Relaxed point defects in Ca3WO6 (P21/c)

Each is one defect in a periodic cell, named by the atoms that it adds and removes. Nearby atoms may have rearranged, and its site needn't be the most stable one. Unless it was free, the lattice is the bulk crystal's, which may come from another functional.

O in place of one Ca atom (Ca23O49W8, charge -4), loosely relaxed in r2SCAN:
80
Lattice="-11.0527 0 -0.0116 -5.4915 5.8141 7.9846 5.4915 5.8141 -7.9846" pbc="T T T"
Ca -2.705 5.404 -6.004
Ca 2.944 5.444 -6.022
O -4.849 6.139 -5.762
O 0.637 6.105 -5.829
O -0.937 4.249 -4.561
O -6.559 4.312 -4.497
O -7.045 6.937 -4.47
O -1.564 6.882 -4.452
W -5.501 5.896 -4.02
W 0.021 5.87 -4.026
O -3.992 4.736 -3.681
O 1.53 4.782 -3.531
O 0.979 7.418 -3.503
O -4.528 7.429 -3.4
O -6.119 5.573 -2.202
O -0.636 5.578 -2.218
Ca -8.354 6.196 -2.059
Ca -2.835 6.19 -2.12
Ca -5.492 3.276 -1.976
Ca -5.341 9.153 -1.983
Ca 0.1 3.353 -1.914
O -7.515 8.462 -1.858
O -2.046 2.49 -1.778
O -7.714 2.618 -1.806
O -2.237 8.485 -1.834
Ca -0.063 9.307 -1.243
O -3.747 4.383 -0.865
O -9.616 7.586 -0.599
O -9.209 4.605 -0.524
O -9.157 10.269 -0.517
O -3.945 10.275 -0.535
O -4.386 1.919 -0.391
O -9.883 1.993 -0.385
O -4.55 7.929 -0.322
W -8.193 8.695 -0.061
W -8.315 2.98 0
W -2.784 2.968 -0.045
Ca -5.3 5.859 -0.034
Ca -0.179 6.065 0.032
W -2.744 8.642 0.034
O -2.593 6.617 0.123
O -1.638 10.313 0.111
O -6.692 3.974 0.331
O -1.211 3.985 0.33
O -6.729 9.825 0.429
O -7.206 7.117 0.484
O -0.896 8.152 0.539
O -7.398 1.351 0.568
O -1.962 1.401 0.62
Ca -11.131 2.413 1.671
O -3.45 3.382 1.732
Ca -5.598 2.56 1.848
O -8.908 3.278 1.801
Ca -5.567 8.429 1.846
O -8.785 8.91 1.788
O -3.301 8.981 1.829
Ca -8.145 5.557 1.907
Ca -2.63 5.533 2.11
O -4.782 6.217 2.139
O -10.338 6.137 2.19
Ca -10.921 8.483 2.387
O -6.402 4.289 3.214
O -11.888 4.242 3.363
O -6.966 6.906 3.407
O -12.521 6.929 3.462
W -5.474 5.835 3.903
Ca -13.782 2.99 3.979
Ca -8.198 3.015 3.978
W -11.001 5.825 3.997
Ca -2.769 8.705 4.001
Ca -8.175 8.657 4.069
O -3.789 4.959 4.25
O -9.434 4.9 4.498
O -10.167 7.537 4.473
O -4.614 7.476 4.594
O -6.025 5.423 5.626
O -11.8 5.595 5.715
Ca -14.156 6.215 6.095
Ca -7.989 5.946 6.561
Ca -11.064 5.855 7.907

O in place of one Ca atom (Ca23O49W8, charge +1, atomic moments summing to 0.9 μB), loosely relaxed in r2SCAN:
80
Lattice="-11.0527 0 -0.0116 -5.4915 5.8141 7.9846 5.4915 5.8141 -7.9846" pbc="T T T"
Ca -2.827 5.326 -6.058
Ca 2.924 5.481 -6.082
O -4.874 6.198 -5.856
O 0.678 6.053 -5.667
O -6.482 4.243 -4.654
O -7.045 6.867 -4.591
O -1.767 6.729 -4.48
O -0.667 4.116 -4.36
W -5.56 5.832 -4.049
W -0.22 5.958 -3.985
Ca -8.305 8.547 -3.868
O -3.927 4.825 -3.709
O 0.676 7.527 -3.511
O -4.629 7.443 -3.444
O 1.712 4.832 -3.176
O -6.069 5.467 -2.281
O -0.703 5.562 -2.197
Ca -0.059 3.181 -2.068
Ca -5.362 3.247 -1.963
O -8.766 5.342 -2.041
Ca -3 6.171 -2.019
Ca -5.389 9.104 -1.988
Ca 0.038 9.12 -1.898
O -7.595 2.536 -1.762
O -2.265 2.64 -1.828
O -2.185 8.411 -1.832
O -7.585 8.491 -1.729
O -9.229 4.646 -0.963
O -3.668 10.351 -0.554
O -9.824 1.994 -0.484
O -3.744 4.53 -0.499
O -9.141 10.409 -0.496
O -4.353 7.727 -0.395
O -4.395 1.938 -0.262
O -9.934 7.837 -0.331
Ca -5.656 5.879 -0.088
Ca -10.992 0.046 -0.048
W -8.157 2.711 0.04
W -2.761 2.937 0.002
Ca 0.004 5.899 -0.046
W -8.27 8.668 -0.025
W -2.758 8.72 -0.009
Ca -5.482 11.573 0.067
O -1.178 3.969 0.332
O -1.187 9.769 0.347
O -1.807 1.322 0.439
O -6.777 3.943 0.37
O -6.748 9.776 0.542
O -1.843 7.133 0.562
O -7.307 1.279 0.724
O -7.374 7.153 0.674
O -9.018 3.383 1.61
O -8.932 8.989 1.831
O -3.36 9.056 1.806
Ca -11.215 2.598 1.938
Ca -5.427 2.686 1.945
O -3.232 3.176 1.857
Ca -11.106 8.401 1.89
Ca -5.573 8.359 1.944
Ca -2.651 5.448 2.055
Ca -8.199 5.537 2.124
O -10.463 6.105 2.173
O -4.899 6.062 2.154
O -6.489 4.219 3.385
O -11.974 4.201 3.517
O -12.63 6.807 3.622
O -7.039 6.861 3.628
Ca -8.318 2.91 3.909
W -11.03 5.817 3.989
W -5.487 5.79 3.961
Ca -13.734 8.71 3.978
Ca -8.266 8.732 3.95
O -3.971 4.69 4.37
O -9.433 4.804 4.352
O -10.094 7.419 4.533
O -4.5 7.361 4.518
O -6.114 5.529 5.773
O -11.583 5.551 5.828
Ca -13.836 6.038 5.811
Ca -8.336 6.153 5.922

O in place of one Ca atom (Ca23O49W8, charge -3, atomic moments summing to 0.9 μB), loosely relaxed in r2SCAN:
80
Lattice="-11.0527 0 -0.0116 -5.4915 5.8141 7.9846 5.4915 5.8141 -7.9846" pbc="T T T"
Ca -2.704 5.419 -5.985
Ca 2.937 5.459 -5.999
O -4.852 6.131 -5.757
O 0.634 6.128 -5.821
O -0.931 4.252 -4.552
O -6.55 4.305 -4.512
O -7.055 6.926 -4.467
O -1.581 6.872 -4.425
W -5.502 5.893 -4.018
W 0.02 5.877 -4.02
Ca -2.685 2.854 -3.917
O -3.988 4.745 -3.66
O 1.545 4.805 -3.557
O 0.942 7.448 -3.475
O -4.544 7.435 -3.394
O -6.136 5.561 -2.207
O -0.622 5.571 -2.204
Ca -8.357 6.193 -2.059
Ca -2.823 6.191 -2.135
Ca -5.487 3.288 -1.97
Ca -5.367 9.161 -2.004
Ca 0.098 3.333 -1.939
O -7.517 8.447 -1.85
O -2.065 2.512 -1.776
O -7.714 2.618 -1.805
O -2.243 8.492 -1.841
Ca -0.039 9.235 -1.397
O -3.733 4.441 -0.796
O -9.631 7.584 -0.58
O -9.221 4.599 -0.534
O -9.182 10.245 -0.545
O -3.898 10.294 -0.527
O -4.397 1.945 -0.392
O -9.889 1.984 -0.394
O -4.528 7.893 -0.359
Ca -5.576 0.058 -0.069
W -8.199 8.707 -0.057
W -8.322 2.969 -0.004
W -2.793 2.97 -0.03
Ca -5.386 5.85 -0.041
Ca -0.079 5.978 0.031
W -2.8 8.69 0.008
O -1.559 10.256 0.134
O -2.485 6.685 0.163
O -6.707 3.971 0.338
O -1.217 3.983 0.353
O -6.718 9.819 0.415
O -7.226 7.12 0.504
O -0.972 8.152 0.506
O -7.404 1.348 0.572
O -1.968 1.381 0.595
Ca -11.132 2.395 1.663
O -8.924 3.275 1.795
O -3.435 3.344 1.756
O -8.786 8.934 1.789
O -3.313 8.986 1.814
Ca -5.604 2.574 1.86
Ca -8.151 5.551 1.929
Ca -5.59 8.417 1.875
Ca -2.62 5.498 2.129
O -4.773 6.201 2.12
O -10.343 6.144 2.188
Ca -10.91 8.481 2.39
O -6.411 4.293 3.223
O -11.875 4.24 3.393
O -12.518 6.93 3.449
O -6.956 6.912 3.414
W -5.462 5.831 3.891
Ca -13.779 2.976 3.989
Ca -8.223 3.012 3.964
W -11.002 5.835 4.007
Ca -2.761 8.709 4
O -3.781 4.954 4.24
O -9.423 4.924 4.511
O -10.17 7.555 4.464
O -4.607 7.476 4.572
O -5.999 5.422 5.626
O -11.79 5.61 5.725
Ca -14.171 6.214 6.098
Ca -7.951 5.978 6.524

O in place of one W atom (Ca24O49W7, charge +2), loosely relaxed in r2SCAN:
80
Lattice="-11.0527 0 -0.0116 -5.4915 5.8141 7.9846 5.4915 5.8141 -7.9846" pbc="T T T"
Ca 0.132 5.801 -7.954
O -4.458 6.703 -6.707
Ca -2.572 5.502 -6.129
O 0.711 6.163 -5.757
Ca 3.09 5.244 -5.597
O -0.927 4.212 -4.628
O -6.635 3.834 -4.407
O -1.619 6.766 -4.358
O -6.732 6.906 -4.368
W 0.019 5.768 -4.034
Ca -2.721 2.951 -3.877
O 1.568 4.754 -3.558
O -5.659 6.33 -3.569
O -4.66 7.401 -3.409
O 0.942 7.382 -3.435
Ca -5.797 3.239 -2.384
O -3.787 4.365 -2.402
O -6.195 5.969 -2.282
O -0.567 5.476 -2.2
Ca -2.697 6.3 -2.054
Ca 0.154 8.991 -1.979
Ca -8.555 6.195 -1.94
O -7.801 8.498 -1.858
Ca -5.546 9.094 -1.907
O -8.055 2.524 -1.793
Ca 0.201 3.28 -1.831
O -2.067 8.451 -1.78
O -1.905 2.325 -1.68
O -3.591 4.474 -0.918
O -3.667 10.316 -0.726
O -9.368 10.278 -0.579
O -4.248 1.883 -0.523
O -9.26 4.473 -0.461
O -4.355 7.751 -0.458
O -9.866 7.639 -0.372
O -9.819 1.658 -0.01
W -2.654 2.675 0.031
W -8.125 2.976 0.032
Ca -5.366 5.837 -0.011
Ca -0.112 5.828 0.008
W -8.355 8.747 -0.028
W -2.799 8.781 0.003
O -6.58 3.947 0.104
O -6.778 9.82 0.308
O -1.181 3.867 0.376
O -7.34 7.133 0.448
O -7.185 1.39 0.537
O -1.928 7.127 0.561
O -1.262 9.773 0.556
O -1.88 1.262 0.906
O -3.494 3.413 1.596
O -3.56 9.111 1.724
O -8.727 3.283 1.791
Ca -5.737 8.38 1.824
O -8.87 9.068 1.822
Ca -5.569 2.577 1.88
Ca -11.003 2.745 2.028
Ca -8.297 5.611 2.008
Ca -11.139 8.399 2.031
Ca -2.62 5.485 2.083
O -10.573 6.056 2.162
O -4.8 6.262 2.223
O -6.457 4.272 3.142
O -12.073 4.188 3.468
O -7.098 6.867 3.54
O -12.719 6.733 3.735
Ca -2.791 2.857 3.886
W -5.55 5.784 3.946
Ca -2.993 8.536 3.885
Ca -8.122 2.976 3.995
W -11.102 5.784 3.991
O -9.56 4.674 4.285
O -4.018 4.699 4.35
O -10.082 7.367 4.41
O -4.7 7.253 4.824
O -6.348 5.254 5.618
Ca -8.476 6.095 5.727
O -11.58 5.558 5.835
Ca -13.864 5.996 5.909
Ca -5.767 5.783 7.739

O in place of one W atom (Ca24O49W7, charge +4), loosely relaxed in r2SCAN:
80
Lattice="-11.0527 0 -0.0116 -5.4915 5.8141 7.9846 5.4915 5.8141 -7.9846" pbc="T T T"
Ca -5.591 5.775 -7.943
Ca -2.615 5.449 -6.027
Ca 2.583 5.402 -5.96
O 0.387 6.15 -5.838
O -5.01 6.091 -5.596
O -6.484 4.417 -4.72
O -0.962 4.163 -4.456
O -5.896 5.73 -4.472
O -6.974 6.694 -4.473
O -1.798 6.642 -4.229
Ca 2.62 2.948 -4.008
W -0.078 5.815 -4.018
O 1.586 4.894 -3.761
O -4.756 8.741 -3.73
O 0.841 7.477 -3.536
O -4.007 4.483 -2.966
Ca -5.606 2.784 -2.077
O -0.444 5.561 -2.141
Ca -8.782 6.231 -2.019
Ca -2.629 6.291 -1.993
O -7.816 2.586 -1.875
Ca 0.031 3.219 -1.904
O -2.142 8.556 -1.865
Ca 0.102 9.053 -1.91
O -7.742 8.344 -1.779
O -2.165 2.412 -1.745
O -4.517 4.797 -1.694
Ca -5.581 9.191 -1.71
O -9.277 4.497 -0.605
O -3.484 4.649 -0.561
O -4.306 7.678 -0.571
O -9.252 10.303 -0.503
O -3.748 10.357 -0.499
O -9.903 1.859 -0.309
O -4.408 2.016 -0.326
O -9.888 7.665 -0.329
Ca -5.577 0.071 -0.077
W -2.665 2.66 0.048
W -8.32 2.937 -0.028
Ca -5.549 5.899 0.025
W -8.319 8.715 0.041
W -2.784 8.728 -0.048
Ca -11.079 5.73 0.103
O -6.729 3.981 0.216
O -1.182 3.797 0.313
O -1.207 9.715 0.34
O -1.852 7.101 0.443
O -6.75 9.78 0.398
O -7.369 1.351 0.525
O -7.325 7.171 0.602
O -1.897 1.131 0.652
Ca -5.536 2.662 1.786
O -3.326 3.241 1.756
O -8.841 3.286 1.761
Ca -11.118 8.365 1.771
O -3.399 8.957 1.757
O -8.918 9.047 1.851
Ca -11.027 2.665 2.028
Ca -8.119 5.503 1.981
Ca -2.777 5.555 1.995
Ca -5.647 8.414 2.003
O -10.316 6.123 2.239
O -4.931 6.186 2.152
O -12.161 4.41 3.209
O -6.362 4.225 3.338
O -12.487 7.112 3.444
O -7.132 6.731 3.664
Ca -8.058 2.89 3.892
W -11.219 5.864 3.897
Ca -13.778 2.935 3.972
W -5.48 5.812 3.972
Ca -8.279 8.605 4.035
O -3.865 4.85 4.307
O -9.775 4.352 4.393
O -4.633 7.458 4.512
O -9.915 7.052 4.663
O -11.845 5.596 5.699
O -6.002 5.482 5.798
Ca -8.253 5.885 5.829
Ca -14.072 6.176 6.022

O in place of one W atom (Ca24O49W7, charge -2, atomic moments summing to 1.7 μB), loosely relaxed in r2SCAN:
80
Lattice="-11.0527 0 -0.0116 -5.4915 5.8141 7.9846 5.4915 5.8141 -7.9846" pbc="T T T"
Ca 0.034 5.806 -7.903
O -5.021 6.029 -6.093
Ca 3.214 5.361 -5.808
Ca -2.871 5.48 -5.69
O 0.81 6.126 -5.741
O -0.824 4.204 -4.66
O -6.651 3.863 -4.649
O -1.48 6.861 -4.428
O -6.961 6.984 -4.308
Ca -2.647 2.896 -3.976
W 0.065 5.775 -4.02
O -5.699 6.536 -3.78
O -3.68 4.747 -3.649
O -4.83 7.664 -3.623
O 1.568 4.744 -3.465
O 0.972 7.384 -3.382
Ca -5.513 3.636 -2.742
O -0.657 5.481 -2.224
Ca -2.909 6.065 -2.114
Ca -8.394 6.155 -1.962
Ca 0.054 9.009 -1.962
O -6.274 5.552 -1.899
Ca -5.507 9.102 -1.881
O -2.067 2.53 -1.77
O -7.715 2.645 -1.788
Ca 0.14 3.296 -1.813
O -2.164 8.32 -1.819
O -7.705 8.431 -1.831
O -3.718 10.284 -0.687
O -9.253 10.316 -0.59
O -4.323 1.917 -0.442
O -9.22 4.528 -0.448
O -3.534 4.577 -0.442
O -9.881 7.711 -0.386
O -4.362 7.67 -0.425
O -9.84 1.866 -0.33
W -8.224 2.882 0.017
W -2.771 2.876 -0.011
Ca -0.059 5.83 -0.03
W -8.292 8.747 -0.026
W -2.803 8.716 -0.021
Ca -5.449 5.726 0.104
O -6.661 9.707 0.273
O -1.234 9.757 0.329
O -1.13 3.881 0.417
O -6.756 3.947 0.543
O -7.372 7.109 0.522
O -7.314 1.288 0.578
O -1.857 1.299 0.623
O -1.848 7.165 0.628
O -3.504 9.09 1.717
O -8.912 3.151 1.837
O -3.392 3.201 1.819
Ca -5.675 8.328 1.832
O -8.805 9.024 1.786
Ca -11.075 8.456 1.868
Ca -11.11 2.511 1.955
Ca -5.583 2.51 1.954
Ca -8.28 5.433 1.954
Ca -2.576 5.401 1.975
O -10.516 6.123 2.157
O -4.747 6.173 2.28
O -11.99 4.207 3.409
O -6.393 4.169 3.368
O -7.058 6.786 3.459
O -12.726 6.707 3.716
Ca -2.895 8.611 3.91
Ca -8.23 2.921 3.987
Ca -2.774 2.934 4.003
W -11.072 5.806 3.971
W -5.529 5.779 4.001
O -9.499 4.756 4.339
O -10.074 7.392 4.441
O -3.999 4.745 4.515
O -4.679 7.331 4.759
O -6.351 5.388 5.708
O -11.586 5.537 5.827
Ca -8.507 6.171 5.888
Ca -13.812 6.148 5.95
Ca -5.59 5.854 7.767

O in place of one W atom (Ca24O49W7, charge -4), loosely relaxed in r2SCAN:
80
Lattice="-11.0527 0 -0.0116 -5.4915 5.8141 7.9846 5.4915 5.8141 -7.9846" pbc="T T T"
O -5.552 6.322 -6.128
Ca 3.467 5.403 -5.738
O 0.813 6.136 -5.734
Ca -3.677 5.84 -5.17
O -6.578 3.735 -4.614
O -0.767 4.108 -4.554
O -1.526 6.765 -4.507
W 0.017 5.77 -4.058
Ca -2.679 2.961 -4.028
Ca 2.662 8.66 -3.977
O -7.412 6.652 -3.825
O -4.204 7.693 -3.765
O 1.519 4.726 -3.438
O -3.8 4.629 -3.35
O 0.854 7.409 -3.334
O -6.175 6.468 -3.088
Ca -5.578 3.509 -2.57
O -0.675 5.501 -2.203
Ca -5.404 8.85 -2.239
Ca -2.932 6.171 -2.111
O -7.709 2.657 -1.923
Ca 0.155 3.329 -1.919
O -6.462 5.579 -1.949
Ca -8.637 6.216 -1.878
O -2.06 2.59 -1.83
O -1.944 8.283 -1.758
O -7.758 8.495 -1.772
Ca 0.188 9.036 -1.813
O -3.663 10.209 -0.867
O -9.266 10.351 -0.609
O -9.77 1.88 -0.478
O -4.488 2.11 -0.544
O -4.279 7.642 -0.547
O -9.278 4.519 -0.425
O -3.484 4.627 -0.34
O -9.843 7.679 -0.264
W -2.779 2.835 -0.062
W -8.189 2.865 -0.091
W -2.746 8.745 -0.062
Ca -0.154 5.786 -0.025
W -8.247 8.856 0.049
Ca -5.427 5.806 0.075
Ca -5.328 11.56 0.054
O -2.239 1.045 0.258
O -6.699 4.004 0.27
O -6.634 9.739 0.325
O -1.163 9.736 0.316
O -7.219 1.309 0.364
O -1.102 3.703 0.462
O -7.33 7.201 0.628
O -1.88 7.155 0.706
O -3.493 9.195 1.638
Ca -5.589 2.506 1.722
O -8.64 3.118 1.783
O -3.338 3.062 1.81
O -8.902 9.223 1.801
Ca -8.262 5.438 1.9
Ca -11.081 8.349 1.875
Ca -5.634 8.379 1.866
Ca -2.591 5.324 2.001
O -10.565 5.979 2.131
Ca -10.819 2.651 2.193
O -4.669 6.284 2.235
O -6.248 4.27 3.072
O -7.042 6.808 3.479
O -11.967 4.085 3.586
O -12.694 6.647 3.707
Ca -2.883 8.617 3.838
W -5.487 5.794 3.943
W -11.026 5.779 4.001
Ca -7.931 3.033 4.061
O -9.376 4.821 4.218
O -3.947 4.762 4.447
O -10.069 7.378 4.408
O -4.644 7.325 4.727
O -6.329 5.287 5.604
O -11.49 5.487 5.83
Ca -13.755 6.143 5.941
Ca -8.421 6.203 5.859
Ca -5.601 5.954 7.774

O in place of one W atom (Ca24O49W7, charge -6), loosely relaxed in r2SCAN:
80
Lattice="-11.0527 0 -0.0116 -5.4915 5.8141 7.9846 5.4915 5.8141 -7.9846" pbc="T T T"
Ca 0.03 5.809 -7.939
O -4.796 6.014 -6.262
Ca 2.848 5.543 -6.013
Ca -2.699 5.537 -5.9
O 0.645 6.158 -5.752
O -0.885 4.253 -4.653
O -7.42 6.971 -4.578
O -1.568 6.915 -4.493
O -6.977 4.496 -4.344
O -6.434 3.1 -4.199
O -3.875 4.546 -3.891
W -0.061 5.86 -3.917
O -4.455 7.834 -3.461
O 1.404 4.767 -3.399
O 0.792 7.488 -3.398
Ca -7.728 5.963 -2.603
Ca -3.592 6.121 -2.408
Ca -5.388 3.418 -2.21
O -0.849 5.551 -2.225
Ca -5.437 9.083 -1.971
O -5.773 5.566 -1.865
O -7.633 8.309 -1.869
Ca 0.12 9.113 -1.866
O -2.067 2.604 -1.81
O -7.68 2.754 -1.79
Ca 0.091 3.402 -1.827
O -2.045 8.356 -1.693
O -3.554 4.553 -0.574
O -9.215 10.265 -0.648
O -3.663 10.328 -0.6
O -9.8 1.913 -0.549
O -4.373 1.973 -0.459
O -9.288 4.563 -0.415
O -9.863 7.732 -0.415
O -4.369 7.765 -0.328
W -8.253 8.638 -0.097
W -8.318 2.962 0.007
W -2.741 2.954 -0.01
Ca -0.109 5.973 -0.041
W -2.733 8.684 0.047
Ca -5.42 5.741 0.188
O -6.655 9.722 0.204
O -1.953 1.256 0.404
O -1.158 3.912 0.45
O -1.204 9.801 0.444
O -7.338 1.29 0.465
O -6.763 3.962 0.492
O -7.318 7.074 0.531
O -1.95 7.117 0.708
O -8.636 8.983 1.735
O -8.878 3.13 1.831
O -3.45 3.277 1.771
Ca -5.665 8.416 1.798
O -3.494 9.136 1.786
Ca -5.651 2.493 1.884
Ca -8.327 5.451 1.975
Ca -2.478 5.386 2.089
O -10.589 6.103 2.172
O -4.612 6.269 2.325
Ca -10.709 9.741 2.252
Ca -11.017 2.105 2.589
O -6.325 4.26 3.237
O -7.022 6.812 3.368
O -11.924 4.16 3.55
O -12.789 6.586 3.857
Ca -2.961 8.612 3.923
Ca -2.824 2.926 3.993
W -5.503 5.835 3.98
W -11.035 5.854 3.983
Ca -8.113 8.692 3.983
Ca -8.123 3.025 4.094
O -9.385 4.879 4.289
O -10.007 7.351 4.55
O -4 4.811 4.558
O -4.76 7.424 4.753
O -6.366 5.397 5.666
O -11.517 5.544 5.869
Ca -13.728 6.207 6.036
Ca -8.501 6.212 6.002
Ca -5.552 5.967 7.77

O in place of one W atom (Ca24O49W7, charge +3, atomic moments summing to 0.8 μB), loosely relaxed in r2SCAN:
80
Lattice="-11.0527 0 -0.0116 -5.4915 5.8141 7.9846 5.4915 5.8141 -7.9846" pbc="T T T"
Ca 5.44 5.82 -7.944
Ca -2.682 5.495 -6.028
Ca 2.705 5.359 -5.875
O -4.793 6.263 -5.865
O 0.485 6.154 -5.812
O -1.003 4.185 -4.493
O -6.591 4.232 -4.383
O -1.757 6.698 -4.268
O -6.137 5.58 -4.117
O -7.257 6.481 -4.108
W -0.075 5.808 -4.018
O 1.48 4.773 -3.66
O -4.683 8.747 -3.727
O 0.879 7.426 -3.491
O -3.932 4.52 -2.998
Ca -5.653 2.864 -2.123
O -0.535 5.566 -2.15
Ca -8.652 6.198 -2.067
Ca -2.661 6.352 -2.046
O -7.851 2.559 -1.914
Ca 0.051 3.276 -1.93
Ca 0.192 9.051 -1.938
O -4.483 4.839 -1.762
O -7.789 8.419 -1.812
O -2.057 8.582 -1.822
O -2.112 2.387 -1.721
Ca -5.593 9.178 -1.734
O -9.258 4.534 -0.577
O -3.439 4.67 -0.581
O -4.274 7.678 -0.613
O -3.744 10.355 -0.57
O -9.276 10.31 -0.492
O -9.909 1.912 -0.356
O -4.383 2.01 -0.386
O -9.89 7.679 -0.32
W -8.314 2.934 -0.075
Ca -5.535 0.053 -0.045
Ca -5.476 5.878 0.049
W -8.324 8.726 0.022
W -2.783 8.757 -0.034
W -2.664 2.679 0.061
O -6.681 3.964 0.071
Ca -11.094 5.779 0.053
O -1.194 3.831 0.353
O -6.742 9.773 0.361
O -7.35 1.342 0.468
O -7.296 7.152 0.506
O -1.842 7.157 0.498
O -1.274 9.8 0.503
O -1.896 1.194 0.769
Ca -5.583 2.636 1.711
O -8.734 3.289 1.742
O -3.404 3.288 1.724
O -3.504 8.985 1.732
Ca -8.154 5.536 1.913
Ca -11.114 8.419 1.853
O -8.873 9.008 1.852
Ca -10.924 2.639 2.021
Ca -2.741 5.524 1.977
Ca -5.713 8.414 1.99
O -10.361 6.102 2.217
O -4.866 6.238 2.172
O -6.335 4.242 3.216
O -12.153 4.357 3.249
O -12.546 7.036 3.443
O -7.135 6.731 3.609
Ca -7.992 2.945 3.905
Ca -2.739 2.862 3.919
W -11.229 5.844 3.894
Ca -2.932 8.689 3.938
W -5.486 5.795 3.962
Ca -8.258 8.611 4.049
O -3.895 4.802 4.339
O -9.743 4.373 4.372
O -9.952 7.102 4.605
O -4.67 7.412 4.579
O -11.803 5.595 5.711
O -6.085 5.417 5.752
Ca -8.305 5.923 5.805
Ca -14.038 6.144 6.027

O in place of one W atom (Ca24O49W7, charge -1, atomic moments summing to 0.8 μB), loosely relaxed in r2SCAN:
80
Lattice="-11.0527 0 -0.0116 -5.4915 5.8141 7.9846 5.4915 5.8141 -7.9846" pbc="T T T"
Ca 0.009 5.835 -7.917
O -4.857 6.208 -6.067
Ca 3.116 5.329 -5.768
O 0.776 6.155 -5.76
Ca -2.791 5.423 -5.694
O -6.613 3.896 -4.595
O -0.807 4.196 -4.63
O -1.487 6.845 -4.389
O -6.938 6.902 -4.23
W 0.08 5.782 -4.029
O -3.684 4.725 -3.636
O -5.731 6.395 -3.584
O 1.634 4.794 -3.533
O 0.986 7.397 -3.385
O -4.84 7.502 -3.38
Ca -5.478 3.569 -2.684
O -0.582 5.482 -2.214
O -6.147 5.865 -2.247
Ca -2.823 6.041 -2.131
Ca 0.037 9.007 -1.967
Ca -8.496 6.21 -1.942
O -2.056 2.491 -1.759
O -7.675 2.644 -1.797
Ca 0.123 3.278 -1.839
O -2.196 8.34 -1.812
O -7.702 8.457 -1.841
Ca -5.51 9.154 -1.826
O -9.282 10.301 -0.6
O -3.713 10.306 -0.628
O -4.324 1.905 -0.47
O -9.232 4.513 -0.492
O -3.599 4.54 -0.516
O -9.824 1.848 -0.377
O -9.873 7.685 -0.419
O -4.388 7.711 -0.371
W -8.232 2.881 0.001
W -2.785 2.867 -0.016
Ca -5.449 5.765 0.022
Ca -0.058 5.821 -0.001
W -2.801 8.717 -0.003
W -8.311 8.754 -0.038
O -6.698 9.732 0.311
O -1.163 3.898 0.384
O -6.746 3.986 0.444
O -7.36 7.089 0.439
O -1.229 9.749 0.371
O -7.316 1.321 0.611
O -1.857 7.148 0.614
O -1.865 1.309 0.688
O -8.911 3.19 1.813
O -3.405 3.214 1.801
Ca -5.656 8.316 1.831
O -8.82 8.974 1.779
O -3.484 9.069 1.754
Ca -11.127 2.579 1.92
Ca -5.599 2.556 1.936
Ca -8.24 5.453 1.917
Ca -11.102 8.422 1.921
Ca -2.625 5.413 1.992
O -10.482 6.092 2.178
O -4.821 6.116 2.211
O -11.995 4.186 3.406
O -6.433 4.157 3.385
O -7.074 6.775 3.452
O -12.705 6.711 3.68
Ca -2.863 8.618 3.936
Ca -8.252 2.899 3.971
Ca -2.768 2.934 3.994
W -11.075 5.788 3.981
W -5.542 5.775 3.983
Ca -8.142 8.683 4.016
O -9.547 4.695 4.411
O -3.987 4.758 4.446
O -10.068 7.366 4.456
O -4.678 7.343 4.683
O -6.304 5.405 5.714
O -11.633 5.551 5.828
Ca -13.857 6.144 5.932
Ca -8.489 6.14 5.894
Ca -5.603 5.845 7.831

O in place of one W atom (Ca24O49W7, charge -3, atomic moments summing to 0.9 μB), loosely relaxed in r2SCAN:
80
Lattice="-11.0527 0 -0.0116 -5.4915 5.8141 7.9846 5.4915 5.8141 -7.9846" pbc="T T T"
Ca 0.124 5.786 -7.914
O -5.505 6.286 -6.102
Ca 3.466 5.375 -5.797
O 0.774 6.157 -5.726
Ca -3.566 5.773 -5.28
O -6.576 3.737 -4.605
O -0.762 4.116 -4.545
O -1.551 6.765 -4.432
Ca -2.673 2.949 -4.031
W 0.025 5.773 -4.039
Ca 2.686 8.675 -3.969
O -7.329 6.659 -3.884
O -4.359 7.643 -3.667
O -3.799 4.655 -3.394
O 1.534 4.74 -3.43
O -6.09 6.193 -3.383
O 0.901 7.397 -3.337
Ca -5.548 3.479 -2.576
O -0.66 5.508 -2.187
O -6.34 5.683 -2.07
Ca -2.901 6.141 -2.085
Ca -5.424 9.008 -2.092
O -7.702 2.669 -1.888
Ca 0.141 3.332 -1.914
Ca -8.608 6.216 -1.879
O -2.085 2.605 -1.831
O -2 8.313 -1.779
O -7.708 8.466 -1.789
Ca 0.16 9.023 -1.841
O -3.681 10.24 -0.801
O -9.248 10.338 -0.641
O -9.784 1.891 -0.462
O -4.481 2.109 -0.519
O -4.293 7.666 -0.52
O -9.266 4.526 -0.422
O -3.505 4.632 -0.342
O -9.83 7.685 -0.29
W -2.78 2.846 -0.06
W -8.207 2.872 -0.069
Ca -0.132 5.788 -0.014
W -2.753 8.743 -0.049
W -8.244 8.842 0.022
Ca -5.434 5.815 0.051
O -2.182 1.081 0.271
O -6.731 4.029 0.322
O -6.616 9.724 0.287
O -1.163 9.736 0.317
O -7.238 1.332 0.428
O -1.111 3.735 0.447
O -7.337 7.186 0.603
O -1.87 7.159 0.686
O -3.482 9.181 1.662
Ca -5.575 2.543 1.758
O -8.709 3.105 1.813
O -3.322 3.066 1.815
O -8.872 9.224 1.783
Ca -8.244 5.426 1.908
Ca -11.069 8.359 1.875
Ca -5.631 8.378 1.86
Ca -2.621 5.337 1.99
Ca -10.901 2.646 2.119
O -10.535 5.999 2.148
O -4.729 6.24 2.219
O -6.304 4.23 3.166
O -7.055 6.798 3.486
O -11.966 4.104 3.578
O -12.698 6.654 3.702
Ca -2.888 8.63 3.857
Ca -8.012 2.998 4.041
W -11.038 5.782 3.995
W -5.501 5.791 3.955
O -9.419 4.779 4.288
O -3.948 4.76 4.424
O -10.056 7.368 4.405
O -4.644 7.324 4.714
O -6.305 5.32 5.635
O -11.519 5.53 5.84
Ca -13.773 6.148 5.913
Ca -8.418 6.192 5.878
Ca -5.571 5.931 7.777
